Relaxed structures: InAs0.75P0.25/In0.5Ga0.5As0.375P0.625 on InP(001)

Each layer is strained to the substrate's lattice, and an alloy is one quasirandom cell.

A superlattice of the two layers (As25Ga10In38P23), relaxed in r2SCAN:
96
Lattice="8.3226 0 0 0 8.3226 0 0 0 35.3404" pbc="T T T"
In 4.178 4.182 0.844
In 8.312 4.187 0.835
In 0.037 8.298 0.773
In 4.132 8.301 0.806
P 6.244 4.193 2.326
As 6.252 8.294 2.315
As 2.084 4.174 2.396
As 2.078 8.31 2.397
In 6.246 2.121 3.81
In 2.079 2.082 3.931
In 6.209 6.205 3.886
In 2.123 6.24 3.978
As 4.202 2.084 5.436
As 8.284 2.086 5.441
P 4.197 6.236 5.449
As 8.296 6.237 5.454
In 8.269 0.002 7.007
In 4.209 4.198 6.971
In 8.274 4.159 7.015
In 4.214 8.284 6.964
As 2.089 4.165 8.505
P 6.23 4.166 8.514
As 2.09 8.318 8.505
P 6.23 8.317 8.513
In 6.235 2.079 9.977
In 6.241 6.242 9.987
In 2.08 2.085 10.073
In 2.076 6.237 10.082
As 4.19 2.091 11.59
As 8.286 2.084 11.603
As 4.191 6.231 11.596
As 8.286 6.237 11.608
In 4.178 0.003 13.136
In 4.212 4.157 13.175
In 8.26 4.163 13.19
In 8.297 8.319 13.176
As 2.083 4.164 14.679
P 6.226 4.158 14.725
As 2.1 8.316 14.696
As 6.212 0.002 14.759
In 2.1 2.086 16.244
In 6.207 2.138 16.27
In 2.137 6.232 16.263
In 6.169 6.183 16.261
As 8.318 6.252 17.733
As 0.014 2.07 17.785
P 4.148 6.151 17.826
As 4.131 2.174 17.875
Ga 4.092 4.234 19.239
In 0.069 4.184 19.294
In 0.022 8.298 19.337
In 4.139 8.261 19.29
As 6.122 4.172 20.619
P 2.206 4.269 20.701
P 6.231 8.322 20.737
P 2.094 8.221 20.828
In 2.127 2.125 22.139
Ga 2.127 6.203 22.125
In 6.194 2.077 22.176
In 6.208 6.253 22.179
P 0.125 6.141 23.448
P 0.007 2.191 23.567
P 4.041 6.248 23.562
P 4.149 2.076 23.682
Ga 8.321 4.21 24.839
Ga 4.164 4.197 24.856
In 0.083 8.287 24.869
Ga 4.078 8.291 24.875
P 6.236 4.275 26.098
As 2.087 4.164 26.214
As 6.13 8.214 26.21
P 2.2 8.314 26.316
Ga 2.128 2.058 27.554
In 6.209 2.159 27.555
Ga 6.156 6.16 27.555
Ga 2.159 6.252 27.569
As 0 6.249 28.797
As 0.119 2.062 28.929
P 4.15 6.138 28.925
As 4.049 2.182 29.055
In 0.095 4.207 30.399
Ga 4.068 4.253 30.392
In 4.137 8.239 30.414
In 0.037 8.266 30.447
As 6.145 4.174 31.719
P 6.24 8.312 31.833
P 2.187 4.293 31.869
P 2.097 8.198 31.951
In 2.109 2.107 33.249
In 6.222 2.071 33.27
Ga 2.11 6.222 33.292
In 6.235 6.251 33.293
P 0.112 6.218 34.626
P 0.009 2.102 34.7
P 4.16 2.089 34.743
P 4.069 6.233 34.666
